Relaxed structures: C2/m Ni3Sn4(20-1) on Pm-3m ScPt(111)

4 cells of Ni3Sn4(20-1) on 6 of ScPt(111), with [010] along [1-21]; the film is strained by +1.2% and −0.5% in the plane and +0.0% along its normal. The learned potential PET-MAD placed the film on the substrate, for up to three pairs of terminations. DFT then relaxed up to 6 Å on each side of the interface, with the rest of the substrate held and the rest of the film rigid, and the same atoms of each slab alone.

The interface (36 Ni, 42 Pt, 42 Sc and 48 Sn atoms), relaxed in r2SCAN+rVV10:
168
Lattice="0 8.0394 0 -13.9246 0 0 0 0 38.4" pbc="T T F"
Sc -13.923 2.678 6.605
Sc -9.282 2.678 6.605
Sc -4.64 2.678 6.605
Sc -11.602 6.698 6.605
Sc -6.961 6.698 6.605
Sc -2.319 6.698 6.605
Pt -11.605 1.336 7.518
Pt -6.963 1.336 7.518
Pt -2.322 1.336 7.518
Pt -9.284 5.356 7.518
Pt -4.642 5.356 7.518
Pt -0.001 5.356 7.518
Sc -11.601 4.017 8.354
Sc -6.96 4.017 8.354
Sc -2.318 4.017 8.354
Sc -13.922 8.037 8.354
Sc -9.281 8.037 8.354
Sc -4.639 8.037 8.354
Pt -13.923 2.677 9.293
Pt -9.281 2.677 9.293
Pt -4.64 2.677 9.293
Pt -11.602 6.697 9.293
Pt -6.96 6.697 9.293
Pt -2.319 6.697 9.293
Sc -11.602 1.338 10.277
Sc -6.96 1.338 10.277
Sc -2.318 1.338 10.277
Sc -13.922 5.357 10.277
Sc -9.281 5.357 10.277
Sc -4.639 5.357 10.277
Pt -9.283 0 11.159
Pt -4.641 0 11.159
Pt 0 0 11.159
Pt -11.604 4.019 11.159
Pt -6.962 4.019 11.159
Pt -2.321 4.019 11.159
Sc -9.283 2.68 12.123
Sc -4.642 2.68 12.123
Sc 0 2.68 12.123
Sc -11.604 6.699 12.123
Sc -6.962 6.699 12.123
Sc -2.321 6.699 12.123
Pt -11.604 1.34 13.071
Pt -6.962 1.34 13.071
Pt -2.321 1.34 13.071
Pt -9.283 5.36 13.071
Pt -4.642 5.36 13.071
Pt 0 5.36 13.071
Sc -2.267 3.98 13.929
Sc -9.283 0.003 13.966
Sc -6.961 4.003 14.028
Sc -11.658 4.141 14.015
Sc 0 0.071 14.067
Sc -4.656 7.988 14.077
Pt -4.572 2.604 14.836
Pt -2.411 6.575 14.825
Pt -9.191 2.698 14.921
Pt -13.917 2.86 14.997
Pt -6.957 6.66 14.958
Pt -11.669 6.879 14.977
Sc -11.532 1.607 15.832
Sc -2.306 1.096 15.913
Sc -6.92 1.287 15.897
Sc -4.708 5.221 15.878
Sc -9.339 5.343 15.877
Sc -0.147 5.641 16.18
Pt -2.386 3.902 16.535
Pt -9.253 0.101 16.595
Pt -11.704 4.546 16.67
Pt -13.795 0.592 16.777
Pt -7.131 3.854 16.75
Pt -4.776 7.71 16.935
Sc -4.491 2.358 17.653
Sc -7.321 6.571 17.807
Sc -11.457 7.119 17.815
Sc -9.297 2.658 18.016
Pt -12.017 2.503 18.295
Sc -2.674 5.923 18.312
Sc -0.784 2.781 18.413
Pt -2.548 0.598 18.503
Pt -5.252 4.926 18.461
Pt -7.004 1.251 18.595
Pt -9.573 5.392 18.66
Pt -0.179 6.828 18.733
Sn -12.464 4.878 19.734
Sn -5.324 7.179 19.921
Sn -12.43 0.775 20.133
Sn -5.491 2.966 20.262
Ni -1.108 4.954 20.349
Ni -8.015 6.941 20.296
Ni -8.096 2.961 20.377
Ni -1.079 0.92 20.483
Ni -10.785 2.974 20.585
Ni -10.867 6.831 20.604
Ni -3.833 1.014 20.698
Ni -3.863 5.031 20.677
Sn -9.347 0.888 21.072
Ni -13.468 2.928 21.119
Ni -6.567 5.035 21.209
Ni -6.625 0.913 21.269
Sn -2.335 2.995 21.252
Ni -13.553 6.873 21.306
Sn -9.279 4.953 21.375
Sn -2.357 6.968 21.366
Sn -0.14 0.945 22.841
Sn -7.161 2.939 22.836
Sn -0.13 4.874 22.813
Sn -7.131 6.981 22.823
Sn -11.672 2.932 23.003
Sn -4.764 0.929 23.066
Sn -4.763 4.979 23.06
Sn -11.702 6.904 23.052
Sn -9.535 0.917 24.273
Sn -2.561 2.936 24.304
Sn -9.528 4.946 24.378
Sn -2.566 6.952 24.357
Ni -12.228 0.928 24.703
Ni -5.29 2.944 24.723
Ni -12.254 4.924 24.748
Ni -5.295 6.959 24.738
Ni -1.078 0.929 25.125
Ni -8.041 2.938 25.125
Ni -1.078 4.948 25.125
Ni -8.041 6.958 25.125
Ni -3.83 0.916 25.541
Ni -10.792 2.926 25.541
Ni -3.83 4.936 25.541
Ni -10.792 6.946 25.541
Sn -6.569 0.933 25.872
Sn -13.531 2.942 25.872
Sn -6.569 4.952 25.872
Sn -13.531 6.962 25.872
Sn -11.328 0.922 27.18
Sn -4.365 2.932 27.18
Sn -11.328 4.942 27.18
Sn -4.365 6.952 27.18
Sn -2.02 0.923 27.436
Sn -8.982 2.933 27.436
Sn -2.02 4.943 27.436
Sn -8.982 6.953 27.436
Sn -6.773 0.926 28.907
Sn -13.735 2.936 28.907
Sn -6.773 4.946 28.907
Sn -13.735 6.956 28.907
Ni -9.511 0.924 29.031
Ni -2.549 2.934 29.031
Ni -9.511 4.944 29.031
Ni -2.549 6.953 29.031
Ni -12.214 0.926 29.532
Ni -5.252 2.936 29.532
Ni -12.214 4.945 29.532
Ni -5.252 6.955 29.532
Ni -1.101 0.927 29.879
Ni -8.064 2.937 29.879
Ni -1.101 4.946 29.879
Ni -8.064 6.956 29.879
Sn -3.777 0.925 30.279
Sn -10.739 2.935 30.279
Sn -3.777 4.945 30.279
Sn -10.739 6.955 30.279
Sn -8.66 0.929 31.646
Sn -1.698 2.939 31.646
Sn -8.66 4.949 31.646
Sn -1.698 6.958 31.646
Sn -13.228 0.925 31.853
Sn -6.266 2.934 31.853
Sn -13.228 4.944 31.853
Sn -6.266 6.954 31.853

The strained slab of C2/m Ni3Sn4(20-1) alone (36 Ni and 48 Sn atoms), relaxed in r2SCAN+rVV10:
84
Lattice="0 8.0394 0 -13.9246 0 0 0 0 25.6" pbc="T T F"
Sn -12.395 0.927 6.922
Sn -5.432 2.937 6.922
Sn -12.394 4.947 6.922
Sn -5.432 6.957 6.922
Ni -1.014 0.926 7.395
Ni -7.976 2.937 7.395
Ni -1.014 4.948 7.395
Ni -7.976 6.957 7.395
Ni -3.916 0.928 7.559
Ni -10.878 2.937 7.559
Ni -3.916 4.947 7.559
Ni -10.878 6.957 7.559
Sn -9.32 0.927 7.828
Sn -2.357 2.937 7.823
Sn -9.32 4.947 7.828
Sn -2.358 6.957 7.833
Ni -6.522 0.927 8.057
Ni -13.484 2.937 8.056
Ni -6.522 4.947 8.057
Ni -13.484 6.957 8.057
Sn -0.167 0.928 9.704
Sn -7.129 2.937 9.704
Sn -0.167 4.946 9.704
Sn -7.129 6.957 9.704
Sn -4.746 0.928 9.919
Sn -11.708 2.937 9.919
Sn -4.746 4.947 9.919
Sn -11.708 6.957 9.919
Sn -9.546 0.926 11.128
Sn -2.583 2.935 11.128
Sn -9.546 4.945 11.128
Sn -2.583 6.955 11.128
Ni -12.274 0.928 11.596
Ni -5.312 2.937 11.596
Ni -12.274 4.947 11.596
Ni -5.311 6.957 11.595
Ni -1.097 0.93 11.979
Ni -8.06 2.94 11.979
Ni -1.097 4.95 11.979
Ni -8.06 6.96 11.979
Ni -3.849 0.918 12.394
Ni -10.811 2.928 12.394
Ni -3.849 4.938 12.394
Ni -10.811 6.948 12.394
Sn -6.588 0.934 12.725
Sn -13.55 2.944 12.725
Sn -6.588 4.954 12.725
Sn -13.55 6.964 12.725
Sn -11.347 0.924 14.033
Sn -4.384 2.934 14.033
Sn -11.347 4.944 14.033
Sn -4.384 6.954 14.033
Sn -2.039 0.925 14.29
Sn -9.001 2.935 14.29
Sn -2.039 4.945 14.29
Sn -9.001 6.955 14.29
Sn -6.792 0.928 15.761
Sn -13.754 2.938 15.761
Sn -6.792 4.948 15.761
Sn -13.754 6.958 15.761
Ni -9.53 0.926 15.885
Ni -2.568 2.936 15.885
Ni -9.53 4.945 15.885
Ni -2.568 6.955 15.885
Ni -12.233 0.927 16.386
Ni -5.271 2.937 16.386
Ni -12.233 4.947 16.386
Ni -5.271 6.957 16.386
Ni -1.12 0.929 16.733
Ni -8.083 2.938 16.733
Ni -1.12 4.948 16.733
Ni -8.083 6.958 16.733
Sn -3.796 0.927 17.133
Sn -10.758 2.937 17.133
Sn -3.796 4.947 17.133
Sn -10.758 6.956 17.133
Sn -8.679 0.931 18.5
Sn -1.717 2.941 18.5
Sn -8.679 4.95 18.5
Sn -1.717 6.96 18.5
Sn -13.247 0.926 18.707
Sn -6.285 2.936 18.707
Sn -13.247 4.946 18.707
Sn -6.285 6.956 18.707

The interface (36 Ni, 42 Pt, 42 Sc and 48 Sn atoms), relaxed in r2SCAN+rVV10:
168
Lattice="0 8.0394 0 -13.9246 0 0 0 0 40.32" pbc="T T F"
Sc -13.923 2.678 7.397
Sc -9.282 2.678 7.397
Sc -4.64 2.678 7.397
Sc -11.602 6.698 7.397
Sc -6.961 6.698 7.397
Sc -2.319 6.698 7.397
Pt -11.605 1.336 8.311
Pt -6.963 1.336 8.311
Pt -2.322 1.336 8.311
Pt -9.284 5.356 8.311
Pt -4.642 5.356 8.311
Pt -0.001 5.356 8.311
Sc -11.601 4.017 9.146
Sc -6.96 4.017 9.146
Sc -2.318 4.017 9.146
Sc -13.922 8.037 9.146
Sc -9.281 8.037 9.146
Sc -4.639 8.037 9.146
Pt -13.923 2.677 10.086
Pt -9.281 2.677 10.086
Pt -4.64 2.677 10.086
Pt -11.602 6.697 10.086
Pt -6.96 6.697 10.086
Pt -2.319 6.697 10.086
Sc -11.602 1.338 11.069
Sc -6.96 1.338 11.069
Sc -2.318 1.338 11.069
Sc -13.922 5.357 11.069
Sc -9.281 5.357 11.069
Sc -4.639 5.357 11.069
Pt -9.283 0 11.951
Pt -4.641 0 11.951
Pt 0 0 11.951
Pt -11.604 4.019 11.951
Pt -6.962 4.019 11.951
Pt -2.321 4.019 11.951
Sc -9.283 2.68 12.916
Sc -4.642 2.68 12.916
Sc 0 2.68 12.916
Sc -11.604 6.699 12.916
Sc -6.962 6.699 12.916
Sc -2.321 6.699 12.916
Pt -11.604 1.34 13.863
Pt -6.962 1.34 13.863
Pt -2.321 1.34 13.863
Pt -9.283 5.36 13.863
Pt -4.642 5.36 13.863
Pt 0 5.36 13.863
Sc -11.613 4.022 14.707
Sc -9.265 0.006 14.756
Sc -0.043 0.051 14.843
Sc -6.956 4.013 14.821
Sc -2.318 4.033 14.757
Sc -4.589 8.017 14.89
Pt -4.527 2.594 15.767
Pt -9.262 2.708 15.753
Pt -0.113 2.72 15.817
Pt -11.539 6.763 15.76
Pt -6.919 6.632 15.88
Pt -2.301 6.848 15.982
Sc -6.96 1.278 16.598
Sc -4.64 5.324 16.612
Sc -13.91 5.469 16.611
Sc -11.628 1.326 16.681
Sc -9.247 5.417 16.745
Sc -2.286 1.347 17.021
Pt -11.489 4.097 17.277
Pt -9.263 0.059 17.418
Pt -2.239 4.156 17.394
Pt -13.801 0.029 17.599
Pt -7.125 3.967 17.59
Pt -4.775 7.885 17.703
Sc -4.829 2.575 18.544
Sc -13.543 3.15 18.587
Sc -9.639 2.625 18.651
Sc -11.796 6.389 18.736
Sc -6.87 6.466 18.912
Sc -2.108 6.571 18.895
Pt -7.118 1.108 19.213
Pt -4.361 5.157 19.184
Pt -11.791 1.09 19.538
Pt -9.366 5.24 19.57
Pt -3.211 0.824 19.91
Sn -2.343 3.478 19.985
Sn -0.54 0.899 20.207
Pt -0.003 5.317 20.166
Sn -9.395 7.898 20.158
Sn -7.407 3.511 20.346
Sn -12.069 3.298 21.283
Sn -5.423 1.072 21.383
Sn -5.315 5.331 21.612
Sn -12.308 7.172 21.594
Ni -8 1.258 21.893
Ni -0.78 3.159 21.863
Ni -1.073 7.193 21.909
Ni -7.974 5.326 21.961
Ni -10.71 1.169 22.117
Ni -3.791 3.17 22.088
Ni -10.616 5.292 22.104
Ni -3.682 7.241 22.131
Ni -13.375 1.189 22.68
Ni -6.394 3.202 22.682
Ni -13.388 5.173 22.723
Sn -2.219 5.156 22.822
Ni -6.479 7.271 22.765
Sn -2.252 1.225 22.884
Sn -9.281 3.24 22.89
Sn -9.165 7.269 23.045
Sn -6.977 1.259 24.313
Sn -13.916 3.2 24.311
Sn -6.986 5.184 24.332
Sn -0.048 7.218 24.308
Sn -11.58 1.204 24.54
Sn -4.597 3.215 24.54
Sn -11.574 5.232 24.534
Sn -4.618 7.246 24.542
Sn -2.415 1.197 25.882
Sn -9.378 3.207 25.882
Sn -2.415 5.217 25.882
Sn -9.378 7.227 25.882
Ni -5.155 1.212 26.209
Ni -12.117 3.222 26.209
Ni -5.155 5.232 26.209
Ni -12.117 7.242 26.209
Ni -7.911 1.195 26.629
Ni -0.949 3.205 26.629
Ni -7.911 5.215 26.629
Ni -0.949 7.225 26.629
Ni -10.662 1.183 27.045
Ni -3.7 3.193 27.045
Ni -10.662 5.203 27.045
Ni -3.7 7.213 27.045
Sn -13.401 1.199 27.376
Sn -6.439 3.209 27.376
Sn -13.401 5.219 27.376
Sn -6.439 7.229 27.376
Sn -4.225 1.189 28.693
Sn -11.187 3.199 28.693
Sn -4.225 5.209 28.693
Sn -11.187 7.219 28.693
Sn -8.837 1.19 28.933
Sn -1.875 3.2 28.933
Sn -8.837 5.21 28.933
Sn -1.875 7.22 28.933
Sn -13.543 1.193 30.393
Sn -6.581 3.202 30.393
Sn -13.543 5.212 30.393
Sn -6.581 7.222 30.393
Ni -2.431 1.192 30.521
Ni -9.393 3.202 30.521
Ni -2.431 5.212 30.521
Ni -9.393 7.221 30.521
Ni -5.116 1.191 31.056
Ni -12.078 3.201 31.056
Ni -5.116 5.21 31.056
Ni -12.078 7.22 31.056
Ni -7.904 1.193 31.333
Ni -0.942 3.203 31.333
Ni -7.904 5.213 31.333
Ni -0.942 7.222 31.333
Sn -10.554 1.193 31.761
Sn -3.592 3.203 31.761
Sn -10.554 5.213 31.761
Sn -3.592 7.223 31.761
Sn -1.268 1.196 32.987
Sn -8.23 3.205 32.987
Sn -1.268 5.215 32.987
Sn -8.23 7.225 32.987

The strained slab of C2/m Ni3Sn4(20-1) alone (36 Ni and 48 Sn atoms), relaxed in r2SCAN+rVV10:
84
Lattice="0 8.0394 0 -13.9246 0 0 0 0 25.92" pbc="T T F"
Sn -0.808 1.217 6.588
Sn -7.766 3.227 6.587
Sn -0.814 5.237 6.588
Sn -7.777 7.247 6.589
Sn -5.3 1.218 7.83
Sn -12.263 3.227 7.829
Sn -5.301 5.237 7.829
Sn -12.263 7.247 7.83
Ni -7.93 1.217 8.224
Ni -0.968 3.227 8.225
Ni -7.93 5.237 8.224
Ni -0.968 7.247 8.224
Ni -10.715 1.217 8.505
Ni -3.752 3.227 8.504
Ni -10.715 5.237 8.505
Ni -3.753 7.247 8.505
Ni -13.39 1.217 9.028
Ni -6.428 3.227 9.028
Ni -13.39 5.237 9.027
Ni -6.428 7.247 9.027
Sn -2.277 1.217 9.211
Sn -9.239 3.227 9.21
Sn -2.277 5.237 9.213
Sn -9.239 7.247 9.213
Sn -6.988 1.218 10.635
Sn -0.025 3.227 10.635
Sn -6.988 5.237 10.636
Sn -0.025 7.247 10.636
Sn -11.605 1.222 10.88
Sn -4.643 3.231 10.88
Sn -11.605 5.241 10.88
Sn -4.643 7.251 10.88
Sn -2.424 1.212 12.212
Sn -9.386 3.222 12.212
Sn -2.424 5.231 12.212
Sn -9.386 7.241 12.212
Ni -5.164 1.227 12.539
Ni -12.126 3.237 12.539
Ni -5.164 5.247 12.539
Ni -12.126 7.257 12.539
Ni -7.919 1.21 12.959
Ni -0.957 3.22 12.959
Ni -7.919 5.23 12.959
Ni -0.957 7.24 12.959
Ni -10.671 1.198 13.374
Ni -3.708 3.208 13.374
Ni -10.671 5.218 13.374
Ni -3.708 7.228 13.374
Sn -13.41 1.214 13.705
Sn -6.448 3.224 13.705
Sn -13.41 5.234 13.705
Sn -6.448 7.244 13.705
Sn -4.233 1.204 15.023
Sn -11.196 3.214 15.023
Sn -4.233 5.224 15.023
Sn -11.196 7.234 15.023
Sn -8.845 1.205 15.262
Sn -1.883 3.215 15.262
Sn -8.845 5.225 15.262
Sn -1.883 7.235 15.262
Sn -13.552 1.207 16.723
Sn -6.59 3.217 16.723
Sn -13.552 5.227 16.723
Sn -6.59 7.237 16.723
Ni -2.439 1.207 16.851
Ni -9.402 3.216 16.851
Ni -2.439 5.226 16.851
Ni -9.402 7.236 16.851
Ni -5.124 1.206 17.386
Ni -12.086 3.215 17.386
Ni -5.124 5.225 17.386
Ni -12.086 7.235 17.386
Ni -7.913 1.208 17.663
Ni -0.95 3.217 17.663
Ni -7.913 5.227 17.663
Ni -0.95 7.237 17.663
Sn -10.563 1.208 18.09
Sn -3.6 3.218 18.09
Sn -10.563 5.228 18.09
Sn -3.6 7.237 18.09
Sn -1.276 1.21 19.317
Sn -8.239 3.22 19.317
Sn -1.276 5.23 19.317
Sn -8.239 7.24 19.317

The interface (36 Ni, 42 Pt, 42 Sc and 48 Sn atoms), relaxed in r2SCAN+rVV10:
168
Lattice="0 8.0394 0 -13.9246 0 0 0 0 38.4" pbc="T T F"
Pt -11.607 1.334 6.607
Pt -6.965 1.334 6.607
Pt -2.324 1.334 6.607
Pt -9.286 5.353 6.607
Pt -4.645 5.353 6.607
Pt -0.003 5.353 6.607
Sc -11.608 4.014 7.063
Sc -6.967 4.014 7.063
Sc -2.325 4.014 7.063
Sc -9.287 8.034 7.063
Sc -4.646 8.034 7.063
Sc -0.004 8.034 7.063
Pt -9.289 2.675 8.259
Pt -4.647 2.675 8.259
Pt -0.006 2.675 8.259
Pt -11.61 6.695 8.259
Pt -6.968 6.695 8.259
Pt -2.327 6.695 8.259
Sc -11.609 1.336 9.097
Sc -6.967 1.336 9.097
Sc -2.326 1.336 9.097
Sc -9.288 5.356 9.097
Sc -4.646 5.356 9.097
Sc -0.005 5.356 9.097
Pt -11.609 4.019 9.962
Pt -6.968 4.019 9.962
Pt -2.326 4.019 9.962
Pt -9.288 8.038 9.962
Pt -4.647 8.038 9.962
Pt -0.005 8.038 9.962
Sc -9.286 2.678 10.976
Sc -4.644 2.678 10.976
Sc -0.002 2.678 10.976
Sc -11.606 6.697 10.976
Sc -6.965 6.697 10.976
Sc -2.323 6.697 10.976
Pt -11.604 1.34 11.902
Pt -6.962 1.34 11.902
Pt -2.321 1.34 11.902
Pt -9.283 5.36 11.902
Pt -4.642 5.36 11.902
Pt 0 5.36 11.902
Sc -9.283 0 12.849
Sc -4.642 0 12.849
Sc 0 0 12.849
Sc -11.604 4.02 12.849
Sc -6.962 4.02 12.849
Sc -2.321 4.02 12.849
Pt -9.309 2.667 13.705
Pt -2.353 6.676 13.65
Pt -13.857 2.635 13.846
Pt -4.595 2.709 13.833
Pt -11.621 6.748 13.935
Pt -6.958 6.772 13.873
Sc -13.885 5.311 14.647
Sc -2.282 1.298 14.678
Sc -6.934 1.424 14.709
Sc -4.684 5.371 14.727
Sc -9.303 5.463 14.708
Sc -11.611 1.346 14.76
Pt -2.208 3.817 15.636
Pt -9.262 0.115 15.696
Pt -4.657 0.085 15.658
Pt -11.617 4.096 15.747
Pt -0.008 7.951 15.708
Pt -6.912 4.27 15.759
Sc -2.413 6.512 16.314
Sc -9.2 2.813 16.391
Sc -4.646 2.817 16.631
Sc -6.898 6.931 16.71
Sc -13.783 2.476 16.894
Sc -11.735 6.77 16.888
Pt -2.208 1.289 17.331
Pt -0.135 5.135 17.255
Pt -6.98 1.628 17.441
Pt -9.301 5.716 17.372
Pt -11.349 1.471 17.455
Pt -4.618 5.489 17.611
Sc -4.195 0.138 18.441
Sc -2.382 3.912 18.518
Sc -9.117 0.375 18.608
Sc -10.799 3.924 18.63
Sc -7.408 4.335 18.567
Sc -0.883 7.193 18.701
Sn -12.707 0.728 19.798
Sn -5.871 2.374 19.913
Sn -13.2 4.748 19.853
Sn -6.068 6.588 19.944
Ni -8.625 6.458 20.205
Ni -1.625 0.8 20.333
Ni -8.576 2.516 20.258
Ni -4.412 4.603 20.428
Ni -11.319 6.535 20.501
Ni -11.225 2.504 20.706
Ni -1.68 4.68 20.67
Ni -4.445 0.553 20.845
Ni -0.079 2.661 21.138
Ni -7.175 0.507 21.222
Ni -7.026 4.494 21.177
Sn -2.889 6.72 21.221
Ni -0.124 6.759 21.195
Sn -9.824 0.453 21.445
Sn -2.989 2.639 21.373
Sn -9.788 4.541 21.371
Sn -0.66 0.658 22.782
Sn -7.623 2.57 22.788
Sn -7.629 6.502 22.783
Sn -0.56 4.668 22.881
Sn -12.225 2.603 23.042
Sn -5.23 4.584 22.985
Sn -12.196 6.653 22.981
Sn -5.356 0.552 23.146
Sn -3.084 2.596 24.334
Sn -10.022 4.607 24.323
Sn -3.072 6.625 24.282
Sn -10.032 0.589 24.359
Ni -12.756 0.586 24.719
Ni -5.808 2.609 24.742
Ni -12.712 4.615 24.729
Ni -5.803 6.584 24.745
Ni -1.579 0.582 25.118
Ni -8.541 2.591 25.118
Ni -1.579 4.601 25.118
Ni -8.541 6.611 25.118
Ni -4.33 0.594 25.534
Ni -11.292 2.603 25.534
Ni -4.33 4.613 25.534
Ni -11.292 6.623 25.534
Sn -7.069 0.578 25.865
Sn -0.107 2.587 25.865
Sn -7.069 4.597 25.865
Sn -0.107 6.607 25.865
Sn -11.828 0.588 27.173
Sn -4.865 2.598 27.173
Sn -11.828 4.607 27.173
Sn -4.865 6.617 27.173
Sn -2.52 0.587 27.429
Sn -9.482 2.597 27.429
Sn -2.52 4.607 27.429
Sn -9.482 6.616 27.429
Sn -7.273 0.584 28.901
Sn -0.311 2.594 28.901
Sn -7.273 4.604 28.901
Sn -0.311 6.614 28.901
Ni -10.011 0.586 29.024
Ni -3.049 2.596 29.024
Ni -10.011 4.606 29.024
Ni -3.049 6.616 29.024
Ni -12.714 0.584 29.525
Ni -5.752 2.594 29.525
Ni -12.714 4.604 29.525
Ni -5.752 6.614 29.525
Ni -1.602 0.584 29.872
Ni -8.564 2.593 29.872
Ni -1.602 4.603 29.872
Ni -8.564 6.613 29.872
Sn -4.277 0.585 30.273
Sn -11.239 2.595 30.273
Sn -4.277 4.605 30.273
Sn -11.239 6.615 30.273
Sn -9.16 0.581 31.639
Sn -2.198 2.591 31.639
Sn -9.16 4.601 31.639
Sn -2.198 6.611 31.639
Sn -13.728 0.586 31.846
Sn -6.766 2.595 31.846
Sn -13.728 4.605 31.846
Sn -6.766 6.615 31.846
